Relaxed structures: Fm-3m Ni(100) on I4/mmm K2HgO2(001)

5 cells of Ni(100) on 2 of K2HgO2(001), with [031] along [1-10]; the film is strained by −0.6% and −0.6% in the plane and +0.6% along its normal. The learned potential PET-MAD placed the film on the substrate, for up to three pairs of terminations. DFT then relaxed up to 6 Å on each side of the interface, with the rest of the substrate held and the rest of the film rigid, and the same atoms of each slab alone.

The interface (Hg6K12Ni35O12), relaxed in r2SCAN+rVV10:
65
Lattice="3.856 3.856 0 -3.856 3.856 0 0 0 46.08" pbc="T T F"
K -1.921 1.931 6.815
K -1.921 5.787 6.815
O -3.848 3.859 7.236
O 0.008 3.859 7.236
Hg -3.852 3.859 9.21
Hg 0.004 3.859 9.21
O -0.005 3.855 11.181
O 3.851 3.855 11.181
K -1.928 1.928 11.566
K 1.928 1.928 11.566
K 0 0 13.806
K 0 3.856 13.806
O -1.928 1.928 14.197
O 1.928 1.928 14.197
Hg -1.928 1.928 16.183
Hg 1.928 1.928 16.183
O -1.928 1.928 18.169
O 1.928 1.928 18.169
K 0 0 18.561
K 0 3.856 18.561
K -1.928 1.928 20.8
K 1.928 1.928 20.8
O -3.854 3.857 21.18
O 0.001 3.857 21.172
Hg -0.009 3.853 23.142
Hg 3.852 3.851 23.151
O -0.017 3.848 25.098
O 3.842 3.846 25.108
K 1.914 1.921 25.618
K 1.911 5.773 25.617
Ni 1.168 2.124 28.845
Ni -1.141 2.889 28.831
Ni -3.458 3.665 28.804
Ni 1.937 4.433 28.833
Ni -0.376 5.203 28.825
Ni -0.375 1.346 30.514
Ni 2.716 2.891 30.512
Ni 0.397 3.665 30.519
Ni -1.919 4.432 30.512
Ni 1.167 5.98 30.509
Ni 1.169 2.12 32.272
Ni -1.145 2.891 32.273
Ni -3.458 3.663 32.274
Ni 1.94 4.434 32.273
Ni -0.374 5.205 32.273
Ni -0.374 1.349 34.019
Ni 2.711 2.891 34.019
Ni 0.397 3.663 34.019
Ni -1.916 4.434 34.019
Ni 1.169 5.976 34.019
Ni 1.169 2.12 35.764
Ni -1.145 2.892 35.764
Ni -3.459 3.663 35.764
Ni 1.94 4.434 35.764
Ni -0.374 5.205 35.764
Ni -0.374 1.349 37.51
Ni 2.711 2.891 37.51
Ni 0.397 3.663 37.51
Ni -1.916 4.434 37.51
Ni 1.169 5.976 37.51
Ni 1.169 2.12 39.255
Ni -1.145 2.892 39.255
Ni -3.459 3.663 39.255
Ni 1.94 4.434 39.255
Ni -0.374 5.205 39.255

The strained slab of Fm-3m Ni(100) alone (Ni35), relaxed in r2SCAN+rVV10:
35
Lattice="3.856 3.856 0 -3.856 3.856 0 0 0 24" pbc="T T F"
Ni 1.168 2.12 6.807
Ni -1.145 2.892 6.807
Ni -3.459 3.663 6.807
Ni 1.94 4.434 6.807
Ni -0.374 5.205 6.807
Ni -0.374 1.349 8.493
Ni 2.711 2.891 8.493
Ni 0.397 3.663 8.493
Ni -1.916 4.434 8.493
Ni 1.168 5.976 8.493
Ni 1.168 2.12 10.253
Ni -1.145 2.892 10.253
Ni -3.459 3.663 10.253
Ni 1.94 4.434 10.253
Ni -0.374 5.205 10.253
Ni -0.374 1.349 12
Ni 2.711 2.891 12
Ni 0.397 3.663 12
Ni -1.916 4.434 12
Ni 1.168 5.976 12
Ni 1.168 2.12 13.746
Ni -1.145 2.892 13.746
Ni -3.459 3.663 13.746
Ni 1.94 4.434 13.746
Ni -0.374 5.205 13.746
Ni -0.374 1.349 15.491
Ni 2.711 2.891 15.491
Ni 0.397 3.663 15.491
Ni -1.916 4.434 15.491
Ni 1.168 5.976 15.491
Ni 1.168 2.12 17.237
Ni -1.145 2.892 17.237
Ni -3.459 3.663 17.237
Ni 1.94 4.434 17.237
Ni -0.374 5.205 17.237
